Relaxed structures from a DFT study of these cases:
- the reaction MoO2Cl2 → MoO2Cl* + Cl* at a full inhibitor layer of (dimethylamino)trimethylsilane (bound by SiMe3(NMe2) + H* → SiC3H9* + C2H7N; 2.5 per nm²), less one molecule per cell, on amorphous HfO2 with 6.7 OH per nm²
- MoO2Cl2 adsorbed on a full inhibitor layer of (dimethylamino)trimethylsilane (bound by SiMe3(NMe2) + H* → SiC3H9* + C2H7N; 2.5 per nm²), less one molecule per cell, on amorphous HfO2 with 6.7 OH per nm²
- the reaction O-[C3H9Si]* + MoO2Cl2 → O-MoOCl2(O[C3H9Si])* at a full inhibitor layer of (dimethylamino)trimethylsilane (bound by SiMe3(NMe2) + H* → SiC3H9* + C2H7N; 2.5 per nm²) on amorphous HfO2 with 6.7 OH per nm²
- the reaction O-[C3H9Si]* + MoO2Cl2 → O-MoOCl2(O[C3H9Si])* at a full inhibitor layer of (dimethylamino)trimethylsilane (bound by SiMe3(NMe2) + H* → SiC3H9* + C2H7N; 2.5 per nm²), less one molecule per cell, on amorphous HfO2 with 6.7 OH per nm²
- the reaction O-H* + MoO2Cl2 → O-MoO2Cl* + HCl at a full inhibitor layer of (dimethylamino)trimethylsilane (bound by SiMe3(NMe2) + H* → SiC3H9* + C2H7N; 2.5 per nm²), less one molecule per cell, on amorphous HfO2 with 6.7 OH per nm²
- the reaction O-H* + MoO2Cl2 → O-MoO2Cl* + HCl at a full inhibitor layer of (dimethylamino)trimethylsilane (bound by SiMe3(NMe2) + H* → SiC3H9* + C2H7N; 2.5 per nm²) on amorphous HfO2 with 6.7 OH per nm²
- MoO2Cl2 adsorbed on a full inhibitor layer of (dimethylamino)trimethylsilane (bound by SiMe3(NMe2) + H* → SiC3H9* + C2H7N; 2.5 per nm²) on amorphous HfO2 with 6.7 OH per nm²
- the reaction MoO2Cl2 → MoO2Cl* + Cl* at a full inhibitor layer of (dimethylamino)trimethylsilane (bound by SiMe3(NMe2) + H* → SiC3H9* + C2H7N; 2.5 per nm²) on amorphous HfO2 with 6.7 OH per nm²

They can include metastable forms and reference structures, such as a clean host or a free molecule. Learned potentials proposed many of the starting structures, and made any amorphous part.

A slab (C9Cl2H38Hf28MoO65Si3), relaxed in r2SCAN+rVV10 with the first 49 atoms held:
146
Lattice="11.0452 0 0 -0.3012 10.8186 0 0 0 32.5" pbc="T T F"
H 3.936 6.808 6
O 4.147 7.473 6.655
H 0.503 1.544 7.021
H 2.618 3.776 7.005
O 1.034 0.885 7.479
O 1.971 3.436 7.627
H 6.892 8.544 7.691
O 1.544 9.102 7.869
O 9.528 8.735 8.066
Hf 3.057 7.979 8.209
H 4.377 10.627 8.22
O 2.018 6.307 8.3
O 4.565 9.685 8.312
O 6.901 8.257 8.61
Hf -0.088 9.996 8.559
O 10.165 4.413 8.75
Hf 2.333 1.742 8.914
O 4.261 1.958 8.916
Hf 1.026 4.792 8.981
H 6.879 6.044 8.958
O 9.872 0.572 9.287
O 6.962 5.309 9.578
O 7.571 2.533 9.751
Hf 8.725 8.243 9.782
O 1.72 0.124 9.932
Hf 5.617 9.168 10.042
O 1.548 3.061 10.13
Hf 8.717 4.309 10.109
O 3.958 7.954 10.117
Hf 5.618 2.347 10.356
O 9.403 6.454 10.389
O 10.53 9.066 10.431
O 5.564 0.263 10.567
Hf 8.797 1.012 10.78
O 7.66 9.826 10.836
O 0.983 5.385 10.872
O 5.046 4.194 10.951
O 6.887 7.56 10.973
O 9.74 2.813 11.216
Hf 6.206 5.764 11.69
O 1.466 8.172 11.661
Hf 0.733 10.249 11.7
Hf -0.152 6.857 11.828
Hf 0.517 3.438 11.92
O 7.726 4.499 11.956
O 4.279 2.079 12.061
O 6.846 1.814 12.203
Hf 3.387 7.977 12.179
O 5.192 9.052 12.168
O 9.985 0.167 12.254
O 1.001 1.482 12.343
O 4.158 6.137 12.356
Hf 5.247 0.34 12.635
O 10.286 5.048 12.596
O 2.79 10.229 12.568
Hf 7.369 8.685 12.749
Hf 4.035 3.945 12.823
O 9.388 8.101 12.773
O 2.063 4.01 13.15
O 6.719 6.887 13.464
O 6.755 10.473 13.469
Hf 7.494 3.154 13.59
O 5.81 4.326 13.582
O 0.467 9.862 13.773
O 0.378 6.897 13.934
Hf 10.781 1.052 13.993
O -0.063 3.145 14.189
O 8.857 1.735 14.308
O 2.902 8.159 14.281
O 4.569 0.026 14.521
Hf 10.222 5.14 14.579
Hf 10.073 8.581 14.724
Hf 2.343 10.184 14.662
O 3.862 2.782 14.805
O 8.281 4.659 14.844
O 6.48 1.888 14.877
H 5.727 4.853 14.949
O 7.909 8.753 14.851
O 1.56 1.239 15.037
Hf 1.873 3.332 15.117
O 3.216 5.206 15.128
Hf 7.884 0.161 15.169
Hf 7.404 6.637 15.374
Hf 1.924 6.736 15.378
O 9.594 10.512 15.365
O 9.424 6.812 15.531
O 0.753 5.021 15.8
Hf 4.869 1.486 15.942
O 5.834 5.295 15.868
O 0.801 8.473 16.151
O 3.388 0.078 16.597
O 6.605 0.31 16.823
Hf 4.193 4.869 16.977
O 6.771 7.485 17.03
H 2.67 0.29 17.211
H 10.944 2.033 17.173
O 2.567 3.46 17.159
O 2.963 6.59 17.18
O 5.135 2.958 17.425
H 6.274 6.995 17.696
O 0.483 10.635 17.699
H 10.427 3.625 17.807
H 8.278 9.037 17.799
H 5.97 3.043 17.896
H 2.973 7.224 17.917
C -0.066 2.709 18.032
H 9.122 10.608 17.991
Mo 0.727 9.011 18.15
Cl 10.407 7.102 18.332
C 8.338 9.955 18.387
Si 6.705 10.816 18.425
O 2.38 8.781 18.456
Si 1.677 3.131 18.555
H 5.146 8.942 18.636
H 7.812 2.35 18.745
O 4.972 5.531 18.663
H 10.47 2.187 18.847
H 2.528 0.8 19.106
H 1.292 5.523 19.124
C 5.337 9.853 19.204
H 4.404 10.422 19.231
C 7.235 1.623 19.328
H 8.645 9.675 19.397
C 2.549 1.802 19.528
H 6.286 2.07 19.632
C 1.666 4.637 19.636
H 3.594 2.091 19.674
H 7.13 7.614 19.684
H 7.806 5.999 19.805
H 2.664 4.85 20.02
H 7.803 1.445 20.245
Si 5.365 5.914 20.225
C 7.067 6.678 20.239
H 5.587 9.577 20.231
H 3.773 7.855 20.287
Cl 0.152 9.386 20.396
H 2.088 1.724 20.517
H 1.019 4.461 20.5
H 6.288 3.746 21.035
C 4.1 7.07 20.971
H 4.522 3.75 21.158
C 5.419 4.364 21.268
H 3.209 6.54 21.312
H 7.379 6.882 21.267
H 4.534 7.564 21.846
H 5.493 4.64 22.324

A slab (C9Cl2H38Hf28MoO65Si3), relaxed in r2SCAN+rVV10 with the first 49 atoms held:
146
Lattice="11.0452 0 0 -0.3012 10.8186 0 0 0 32.5" pbc="T T F"
H 3.936 6.808 6
O 4.147 7.473 6.655
H 0.503 1.544 7.021
H 2.618 3.776 7.005
O 1.034 0.885 7.479
O 1.971 3.436 7.627
H 6.892 8.544 7.691
O 1.544 9.102 7.869
O 9.528 8.735 8.066
Hf 3.057 7.979 8.209
H 4.377 10.627 8.22
O 2.018 6.307 8.3
O 4.565 9.685 8.312
O 6.901 8.257 8.61
Hf -0.088 9.996 8.559
O 10.165 4.413 8.75
Hf 2.333 1.742 8.914
O 4.261 1.958 8.916
Hf 1.026 4.792 8.981
H 6.879 6.044 8.958
O 9.872 0.572 9.287
O 6.962 5.309 9.578
O 7.571 2.533 9.751
Hf 8.725 8.243 9.782
O 1.72 0.124 9.932
Hf 5.617 9.168 10.042
O 1.548 3.061 10.13
Hf 8.717 4.309 10.109
O 3.958 7.954 10.117
Hf 5.618 2.347 10.356
O 9.403 6.454 10.389
O 10.53 9.066 10.431
O 5.564 0.263 10.567
Hf 8.797 1.012 10.78
O 7.66 9.826 10.836
O 0.983 5.385 10.872
O 5.046 4.194 10.951
O 6.887 7.56 10.973
O 9.74 2.813 11.216
Hf 6.206 5.764 11.69
O 1.466 8.172 11.661
Hf 0.733 10.249 11.7
Hf -0.152 6.857 11.828
Hf 0.517 3.438 11.92
O 7.726 4.499 11.956
O 4.279 2.079 12.061
O 6.846 1.814 12.203
Hf 3.387 7.977 12.179
O 5.192 9.052 12.168
O 9.984 0.168 12.257
O 0.996 1.482 12.344
O 4.158 6.136 12.353
Hf 5.244 0.338 12.637
O 10.288 5.049 12.599
O 2.787 10.228 12.571
Hf 4.033 3.947 12.82
O 9.389 8.104 12.776
Hf 7.367 8.683 12.75
O 2.062 4.003 13.151
O 6.721 6.885 13.467
O 6.754 10.471 13.467
Hf 7.496 3.152 13.587
O 5.81 4.322 13.575
O 0.462 9.864 13.773
O 0.379 6.901 13.937
Hf 10.782 1.052 13.996
O -0.064 3.145 14.195
O 8.857 1.732 14.307
O 2.909 8.156 14.275
O 4.568 0.017 14.525
Hf 10.224 5.141 14.581
Hf 10.073 8.583 14.726
Hf 2.337 10.177 14.67
O 3.864 2.788 14.819
O 8.283 4.66 14.844
O 6.476 1.884 14.866
H 5.734 4.852 14.926
O 7.909 8.752 14.855
O 1.561 1.24 15.037
Hf 1.871 3.332 15.117
O 3.216 5.211 15.11
Hf 7.885 0.16 15.167
Hf 7.406 6.637 15.381
Hf 1.929 6.741 15.376
O 9.594 10.512 15.379
O 9.428 6.813 15.534
O 0.757 5.027 15.802
O 5.837 5.289 15.85
Hf 4.871 1.48 15.94
O 0.838 8.51 16.139
O 3.386 0.086 16.599
O 6.636 0.328 16.832
Hf 4.197 4.858 16.952
O 6.763 7.461 17.046
H 2.665 0.312 17.205
H 10.929 2.104 17.167
O 2.564 3.472 17.16
O 2.981 6.59 17.171
O 5.137 2.95 17.425
H 6.196 6.998 17.675
O 0.518 10.686 17.689
H 5.999 3.05 17.844
H 10.385 3.7 17.771
H 2.997 7.217 17.913
C 10.95 2.797 18.014
H 7.988 8.933 18.063
Mo 0.751 9.061 18.144
H 9.043 10.374 18.114
Cl 10.352 7.223 18.302
H 8.062 2.445 18.351
Si 7.013 0.176 18.465
O 2.397 8.789 18.461
Si 1.64 3.229 18.551
O 5 5.521 18.628
C 8.177 9.881 18.57
H 10.443 2.279 18.832
H 4.793 9.504 18.934
H 2.511 0.927 19.121
C 7.537 1.859 19.113
H 1.093 5.591 19.069
H 4.692 0.37 19.218
C 5.179 10.441 19.336
H 7.865 4.683 19.36
H 6.713 2.45 19.514
H 7.893 6.444 19.461
C 2.428 1.905 19.59
C 1.632 4.785 19.564
H 8.453 9.668 19.605
H 2.641 5.133 19.794
H 8.243 1.729 19.938
H 3.425 2.225 19.9
C 7.526 5.539 19.952
Si 5.671 5.598 20.134
Cl 0.177 9.467 20.382
H 5.346 10.318 20.408
H 1.835 1.759 20.498
H 1.132 4.587 20.517
H 5.708 8.037 20.475
H 5.215 3.204 20.743
H 8.014 5.474 20.929
C 5.189 7.202 20.946
H 4.115 7.396 20.881
C 5.067 4.184 21.2
H 4.006 4.278 21.44
H 5.465 7.199 22.004
H 5.616 4.185 22.146

A slab (C9H38Hf28O63Si3), relaxed in r2SCAN+rVV10 with the first 49 atoms held:
141
Lattice="11.0452 0 0 -0.3012 10.8186 0 0 0 30" pbc="T T F"
H 3.936 6.808 6
O 4.147 7.473 6.655
H 0.503 1.544 7.021
H 2.618 3.776 7.005
O 1.034 0.885 7.479
O 1.971 3.436 7.627
H 6.892 8.544 7.691
O 1.544 9.102 7.87
O 9.528 8.735 8.066
Hf 3.057 7.979 8.209
H 4.377 10.627 8.22
O 2.018 6.307 8.3
O 4.565 9.685 8.312
O 6.901 8.257 8.61
Hf -0.088 9.996 8.559
O 10.165 4.413 8.75
Hf 2.333 1.742 8.914
O 4.261 1.958 8.916
Hf 1.026 4.792 8.981
H 6.879 6.044 8.958
O 9.872 0.572 9.287
O 6.962 5.309 9.578
O 7.571 2.533 9.751
Hf 8.725 8.243 9.782
O 1.72 0.124 9.932
Hf 5.617 9.168 10.042
O 1.548 3.061 10.13
Hf 8.717 4.309 10.109
O 3.958 7.954 10.117
Hf 5.618 2.347 10.356
O 9.403 6.454 10.389
O 10.53 9.066 10.431
O 5.564 0.263 10.567
Hf 8.797 1.012 10.78
O 7.66 9.826 10.836
O 0.983 5.385 10.872
O 5.046 4.194 10.951
O 6.887 7.56 10.973
O 9.74 2.813 11.216
Hf 6.206 5.764 11.69
O 1.466 8.172 11.661
Hf 0.733 10.249 11.7
Hf -0.152 6.857 11.828
Hf 0.517 3.438 11.92
O 7.726 4.499 11.956
O 4.279 2.079 12.061
O 6.846 1.814 12.203
Hf 3.387 7.977 12.179
O 5.192 9.052 12.168
O 9.961 0.181 12.265
O 0.992 1.492 12.349
O 4.172 6.122 12.345
Hf 5.175 0.304 12.643
O 10.288 5.045 12.597
O 2.785 10.195 12.567
Hf 4.037 3.957 12.811
O 9.404 8.103 12.798
Hf 7.379 8.695 12.752
O 2.068 4.002 13.154
O 6.738 6.892 13.468
O 6.707 10.463 13.493
Hf 7.49 3.145 13.582
O 5.809 4.311 13.587
O 0.44 9.914 13.733
O 0.383 6.883 13.922
Hf 10.778 1.069 13.994
O -0.067 3.161 14.206
O 2.995 8.107 14.244
O 8.85 1.739 14.312
O 4.497 0.022 14.555
Hf 10.236 5.16 14.582
O 8.294 4.695 14.828
Hf 10.137 8.611 14.752
Hf 2.249 10.082 14.759
O 6.483 1.886 14.939
O 3.863 2.802 14.854
H 5.764 4.862 14.928
O 7.934 8.764 14.86
O 1.545 1.241 15.081
Hf 1.861 3.344 15.111
O 3.215 5.235 15.132
Hf 7.89 0.149 15.169
Hf 7.442 6.663 15.373
Hf 1.899 6.828 15.382
O 9.611 10.533 15.398
O 9.479 6.842 15.625
O 0.761 5.044 15.816
Hf 4.845 1.454 15.932
O 5.86 5.299 15.854
O 0.988 8.645 15.87
O 3.375 0.001 16.683
O 6.653 0.217 16.848
Hf 4.18 4.861 16.895
O 6.751 7.487 17.025
O 2.539 3.454 17.168
O 2.922 6.593 17.215
H -0.008 1.631 17.263
H 2.739 0.153 17.387
H 10.372 3.278 17.403
O 5.105 2.957 17.45
H 6.115 7.013 17.578
H 6.007 3.046 17.78
C 10.953 2.506 17.915
H 8.328 8.773 17.939
H 3.032 7.13 18.003
H 7.637 4.135 18.092
H 9.127 10.358 18.094
Si 6.686 10.583 18.425
Si 1.579 3.116 18.488
O 5.01 5.671 18.545
C 8.334 9.713 18.489
H 8.238 5.704 18.579
H 5.078 8.7 18.598
H 10.378 2.195 18.795
C 7.728 4.809 18.948
H 0.905 5.444 18.92
H 4.32 10.258 18.943
H 7.953 1.978 18.993
C 5.22 9.657 19.099
H 2.003 0.765 19.238
H 3.475 1.747 19.344
C 7.208 1.316 19.443
C 2.393 1.756 19.492
C 1.4 4.665 19.504
H 8.591 9.498 19.531
H 6.285 1.879 19.579
H 8.388 4.33 19.677
Si 6.102 5.349 19.728
H 2.372 5.049 19.828
H 6.955 7.643 20.11
H 5.325 9.483 20.171
H 7.573 1.055 20.441
H 4.871 3.268 20.358
H 0.803 4.475 20.4
H 2.209 1.897 20.56
C 6.499 6.87 20.73
C 5.357 4.086 20.891
H 5.609 7.289 21.205
H 4.594 4.572 21.505
H 7.209 6.613 21.522
H 6.1 3.655 21.567

A slab (C9ClH37Hf28MoO65Si3), relaxed in r2SCAN+rVV10 with the first 49 atoms held:
144
Lattice="11.0452 0 0 -0.3012 10.8186 0 0 0 32.5" pbc="T T F"
H 3.936 6.808 6
O 4.147 7.473 6.655
H 0.503 1.544 7.021
H 2.618 3.776 7.005
O 1.034 0.885 7.479
O 1.971 3.436 7.627
H 6.892 8.544 7.691
O 1.544 9.102 7.869
O 9.528 8.735 8.066
Hf 3.057 7.979 8.209
H 4.377 10.627 8.22
O 2.018 6.307 8.3
O 4.565 9.685 8.312
O 6.901 8.257 8.61
Hf -0.088 9.996 8.559
O 10.165 4.413 8.75
Hf 2.333 1.742 8.914
O 4.261 1.958 8.916
Hf 1.026 4.792 8.981
H 6.879 6.044 8.958
O 9.872 0.572 9.287
O 6.962 5.309 9.578
O 7.571 2.533 9.751
Hf 8.725 8.243 9.782
O 1.72 0.124 9.932
Hf 5.617 9.168 10.042
O 1.548 3.061 10.13
Hf 8.717 4.309 10.109
O 3.958 7.954 10.117
Hf 5.618 2.347 10.356
O 9.403 6.454 10.389
O 10.53 9.066 10.431
O 5.564 0.263 10.567
Hf 8.797 1.012 10.78
O 7.66 9.826 10.836
O 0.983 5.385 10.872
O 5.046 4.194 10.951
O 6.887 7.56 10.973
O 9.74 2.813 11.216
Hf 6.206 5.764 11.69
O 1.466 8.172 11.661
Hf 0.733 10.249 11.7
Hf -0.152 6.857 11.828
Hf 0.517 3.438 11.92
O 7.726 4.499 11.956
O 4.279 2.079 12.061
O 6.846 1.814 12.203
Hf 3.387 7.977 12.179
O 5.192 9.052 12.168
O 9.958 0.189 12.259
O 0.99 1.494 12.338
O 4.16 6.113 12.347
O 2.775 10.192 12.547
Hf 5.218 0.318 12.637
O 10.298 5.045 12.589
Hf 4.036 3.964 12.76
O 9.376 8.101 12.767
Hf 7.37 8.686 12.753
O 2.099 3.989 13.23
O 6.717 6.87 13.472
O 6.724 10.464 13.479
Hf 7.476 3.125 13.604
O 5.773 4.279 13.587
O 0.42 9.897 13.727
O 0.339 6.91 13.941
Hf 10.767 1.063 13.989
O -0.077 3.151 14.193
O 2.932 8.122 14.247
O 8.84 1.729 14.309
O 4.479 0.046 14.503
Hf 10.212 5.16 14.574
Hf 10.073 8.597 14.741
Hf 2.252 10.102 14.711
O 8.282 4.661 14.8
O 7.91 8.763 14.846
O 6.457 1.845 14.911
O 1.561 1.242 15.037
H 5.819 4.738 14.99
Hf 7.89 0.138 15.172
O 3.896 2.877 15.168
Hf 1.831 3.309 15.184
O 3.238 5.327 15.359
Hf 7.374 6.623 15.374
Hf 1.886 6.8 15.415
O 9.594 10.53 15.386
O 9.4 6.823 15.593
O 0.733 5.03 15.795
O 5.944 5.118 15.927
O 0.856 8.691 15.915
Hf 4.884 1.32 16.005
O 3.082 10.74 16.618
O 6.465 7.564 16.846
O 6.654 0.223 16.859
Hf 4.243 4.511 16.882
H 10.302 2.89 17.084
H 0.112 1.325 17.258
O 2.398 3.46 17.255
O 2.301 7.22 17.334
H 2.415 10.741 17.339
H 5.786 7.152 17.393
O 5.093 2.694 17.606
C 10.888 2.257 17.761
Mo 1.06 8.399 18.113
H 7.983 8.684 18.086
H 5.822 2.697 18.236
O 10.527 7.793 18.177
O 1.047 10.126 18.159
H 9.01 10.125 18.187
H 7.462 4.422 18.251
Si 1.32 3.138 18.499
O 4.705 5.535 18.471
Si 6.652 10.734 18.49
H 10.226 1.985 18.589
H 7.949 2.213 18.631
H 0.182 5.328 18.604
C 8.128 9.628 18.608
H 7.947 6.044 18.736
H 4.664 9.253 18.746
H 4.592 0.122 19.108
C 7.474 5.123 19.091
C 5.047 10.158 19.223
H 2.433 1.074 19.328
C 7.449 1.529 19.321
C 0.786 4.726 19.286
H 1.645 5.329 19.59
C 2.161 2.044 19.744
H 8.373 9.408 19.651
H 6.631 2.059 19.814
Si 5.757 5.505 19.752
H 8.122 4.703 19.864
H 6.29 7.896 19.983
H 8.173 1.31 20.112
H 3.056 2.523 20.144
H 0.188 4.533 20.181
Cl 1.873 8.058 20.254
H 5.142 9.964 20.293
H 5.039 3.227 20.532
H 1.489 1.851 20.585
C 5.812 7.146 20.613
H 4.813 7.498 20.875
C 5.161 4.219 20.969
H 4.189 4.517 21.37
H 6.4 7.064 21.532
H 5.854 4.127 21.809

A slab (C9H38Hf28O63Si3), relaxed in r2SCAN+rVV10 with the first 49 atoms held:
141
Lattice="11.0452 0 0 -0.3012 10.8186 0 0 0 30" pbc="T T F"
H 3.936 6.808 6
O 4.147 7.473 6.655
H 0.503 1.544 7.021
H 2.618 3.776 7.005
O 1.034 0.885 7.479
O 1.971 3.436 7.627
H 6.892 8.544 7.691
O 1.544 9.102 7.87
O 9.528 8.735 8.066
Hf 3.057 7.979 8.209
H 4.377 10.627 8.22
O 2.018 6.307 8.3
O 4.565 9.685 8.312
O 6.901 8.257 8.61
Hf -0.088 9.996 8.559
O 10.165 4.413 8.75
Hf 2.333 1.742 8.914
O 4.261 1.958 8.916
Hf 1.026 4.792 8.981
H 6.879 6.044 8.958
O 9.872 0.572 9.287
O 6.962 5.309 9.578
O 7.571 2.533 9.751
Hf 8.725 8.243 9.782
O 1.72 0.124 9.932
Hf 5.617 9.168 10.042
O 1.548 3.061 10.13
Hf 8.717 4.309 10.109
O 3.958 7.954 10.117
Hf 5.618 2.347 10.356
O 9.403 6.454 10.389
O 10.53 9.066 10.431
O 5.564 0.263 10.567
Hf 8.797 1.012 10.78
O 7.66 9.826 10.836
O 0.983 5.385 10.872
O 5.046 4.194 10.951
O 6.887 7.56 10.973
O 9.74 2.813 11.216
Hf 6.206 5.764 11.69
O 1.466 8.172 11.661
Hf 0.733 10.249 11.7
Hf -0.152 6.857 11.828
Hf 0.517 3.438 11.92
O 7.726 4.499 11.956
O 4.279 2.079 12.061
O 6.846 1.814 12.203
Hf 3.387 7.977 12.179
O 5.192 9.052 12.168
O 9.96 0.182 12.265
O 0.992 1.492 12.349
O 4.172 6.122 12.345
Hf 5.177 0.305 12.642
O 10.287 5.045 12.595
O 2.783 10.194 12.566
Hf 4.036 3.958 12.81
O 9.403 8.102 12.803
Hf 7.378 8.691 12.756
O 2.067 4.005 13.153
O 6.737 6.889 13.469
O 6.709 10.462 13.497
Hf 7.489 3.146 13.581
O 5.808 4.312 13.585
O 0.437 9.913 13.733
O 0.389 6.882 13.92
Hf 10.776 1.069 13.994
O -0.067 3.162 14.204
O 2.997 8.108 14.246
O 8.849 1.739 14.313
O 4.494 0.021 14.55
Hf 10.241 5.16 14.579
O 8.297 4.696 14.828
Hf 10.137 8.611 14.754
Hf 2.246 10.082 14.757
O 6.483 1.888 14.938
O 3.862 2.805 14.85
H 5.753 4.873 14.922
O 7.927 8.757 14.87
O 1.544 1.241 15.079
Hf 1.861 3.343 15.109
O 3.212 5.234 15.133
Hf 7.886 0.153 15.173
Hf 7.454 6.652 15.377
Hf 1.902 6.827 15.384
O 9.607 10.532 15.398
O 9.489 6.84 15.622
O 0.762 5.045 15.817
O 5.852 5.306 15.849
Hf 4.842 1.453 15.927
O 0.988 8.645 15.871
O 3.376 0.001 16.676
O 6.624 0.22 16.84
Hf 4.181 4.853 16.896
O 6.836 7.415 17.084
H -0.042 1.647 17.244
O 2.527 3.454 17.166
O 2.943 6.596 17.218
H 2.755 0.135 17.398
H 10.361 3.304 17.374
O 5.085 2.944 17.451
H 6.183 6.962 17.634
H 5.971 3.026 17.822
C 10.925 2.526 17.893
H 4.833 8.737 17.945
H 8.377 8.835 17.904
H 3.058 7.135 18.005
H 7.615 3.847 18.173
H 8.998 10.476 18.221
Si 6.54 10.453 18.394
Si 1.559 3.108 18.477
H 8.215 5.453 18.511
C 8.254 9.727 18.515
O 5.03 5.622 18.559
H 10.336 2.227 18.767
C 5.082 9.365 18.8
H 0.917 5.439 18.937
C 7.703 4.597 18.963
H 4.216 9.993 19.027
H 1.914 0.744 19.205
H 3.423 1.671 19.292
H 7.628 1.782 19.395
C 2.345 1.717 19.46
C 1.402 4.647 19.512
C 6.823 1.069 19.592
H 5.878 1.611 19.589
H 8.471 9.457 19.553
H 8.367 4.186 19.729
Si 6.106 5.233 19.735
H 5.271 8.727 19.662
H 2.379 5.013 19.839
H 7.115 7.468 20.121
H 4.738 3.246 20.372
H 0.803 4.456 20.407
H 2.186 1.855 20.533
H 6.97 0.69 20.608
C 6.623 6.717 20.741
C 5.291 4.021 20.903
H 5.779 7.183 21.254
H 4.576 4.556 21.535
H 7.337 6.402 21.508
H 6.01 3.529 21.562

A slab (C9Cl2H38Hf28MoO65Si3), relaxed in r2SCAN+rVV10 with the first 49 atoms held:
146
Lattice="11.0452 0 0 -0.3012 10.8186 0 0 0 32.5" pbc="T T F"
H 3.936 6.808 6
O 4.147 7.473 6.655
H 0.503 1.544 7.021
H 2.618 3.776 7.005
O 1.034 0.885 7.479
O 1.971 3.436 7.627
H 6.892 8.544 7.691
O 1.544 9.102 7.869
O 9.528 8.735 8.066
Hf 3.057 7.979 8.209
H 4.377 10.627 8.22
O 2.018 6.307 8.3
O 4.565 9.685 8.312
O 6.901 8.257 8.61
Hf -0.088 9.996 8.559
O 10.165 4.413 8.75
Hf 2.333 1.742 8.914
O 4.261 1.958 8.916
Hf 1.026 4.792 8.981
H 6.879 6.044 8.958
O 9.872 0.572 9.287
O 6.962 5.309 9.578
O 7.571 2.533 9.751
Hf 8.725 8.243 9.782
O 1.72 0.124 9.932
Hf 5.617 9.168 10.042
O 1.548 3.061 10.13
Hf 8.717 4.309 10.109
O 3.958 7.954 10.117
Hf 5.618 2.347 10.356
O 9.403 6.454 10.389
O 10.53 9.066 10.431
O 5.564 0.263 10.567
Hf 8.797 1.012 10.78
O 7.66 9.826 10.836
O 0.983 5.385 10.872
O 5.046 4.194 10.951
O 6.887 7.56 10.973
O 9.74 2.813 11.216
Hf 6.206 5.764 11.69
O 1.466 8.172 11.661
Hf 0.733 10.249 11.7
Hf -0.152 6.857 11.828
Hf 0.517 3.438 11.92
O 7.726 4.499 11.956
O 4.279 2.079 12.061
O 6.846 1.814 12.203
Hf 3.387 7.977 12.179
O 5.192 9.052 12.168
O 9.952 0.167 12.267
O 0.966 1.495 12.348
O 4.18 6.121 12.353
O 2.74 10.189 12.548
Hf 5.186 0.306 12.641
O 10.3 5.041 12.601
Hf 4.034 3.958 12.833
O 9.413 8.083 12.796
Hf 7.4 8.746 12.763
O 2.055 3.985 13.172
O 6.759 6.935 13.478
Hf 7.502 3.103 13.6
O 5.828 4.282 13.582
O 6.663 10.459 13.564
O 0.373 9.945 13.761
O 0.373 6.899 13.925
Hf 10.789 1.084 13.976
O -0.085 3.152 14.232
O 3.033 8.123 14.227
O 8.846 1.619 14.285
O 4.438 0.074 14.498
Hf 10.25 5.14 14.582
Hf 2.243 10.095 14.737
O 8.314 4.65 14.806
Hf 10.181 8.534 14.762
O 8.067 8.882 14.847
O 3.852 2.815 14.861
H 5.815 4.769 14.927
O 1.549 1.26 15.024
O 6.496 1.872 14.991
O 3.283 5.242 15.093
Hf 1.884 3.352 15.152
Hf 7.817 0.166 15.291
Hf 7.431 6.597 15.334
Hf 1.962 6.809 15.356
O 9.46 6.807 15.621
O 0.805 5.07 15.772
O 5.937 5.212 15.849
O 1.029 8.628 15.824
O 9.706 10.545 15.794
Hf 4.8 1.43 15.956
O 3.311 0.059 16.637
O 5.956 10.758 16.709
O 6.588 7.554 16.815
Hf 4.238 4.866 16.904
H 2.565 0.296 17.215
O 2.555 3.584 17.231
O 2.95 6.579 17.174
H 4.195 8.615 17.333
Cl 8.603 1.581 17.433
O 5.129 2.951 17.426
H 10.662 3.147 17.43
H 6.067 7.074 17.475
O 0.932 0.716 17.559
H 6.037 3.018 17.745
Mo 10.189 10.755 17.748
H 8.083 9.172 17.798
H 3.031 7.158 17.937
O 10.502 9.128 18.048
H 10.648 4.757 18.135
C 10.939 3.72 18.314
C 4.41 8.939 18.349
Si 5.853 10.107 18.256
O 5.114 5.646 18.523
Si 1.709 3.661 18.694
H 7.963 4.461 18.697
H 8.153 6.213 18.741
C 7.494 9.354 18.701
H 3.526 9.435 18.753
H 4.644 8.067 18.96
H 10.346 3.332 19.144
H 7.409 8.363 19.142
H 4.891 1.161 19.331
H 2.265 1.287 19.346
C 7.824 5.348 19.324
H 1.508 6.084 19.27
H 8.032 9.982 19.409
C 5.831 0.637 19.498
H 6.645 1.363 19.542
C 2.029 5.221 19.685
C 2.296 2.278 19.794
H 3.077 5.478 19.836
Si 6.044 5.499 19.876
Cl 10.229 0.603 19.983
H 3.322 2.486 20.105
H 8.503 5.248 20.174
H 5.514 3.086 20.265
H 5.765 0.165 20.485
H 1.683 2.249 20.698
H 1.598 5.025 20.674
H 6.14 7.905 20.695
C 5.553 3.995 20.863
C 5.79 6.937 21.048
H 4.573 4.134 21.327
H 4.73 7.035 21.299
H 6.274 3.826 21.668
H 6.321 6.718 21.979
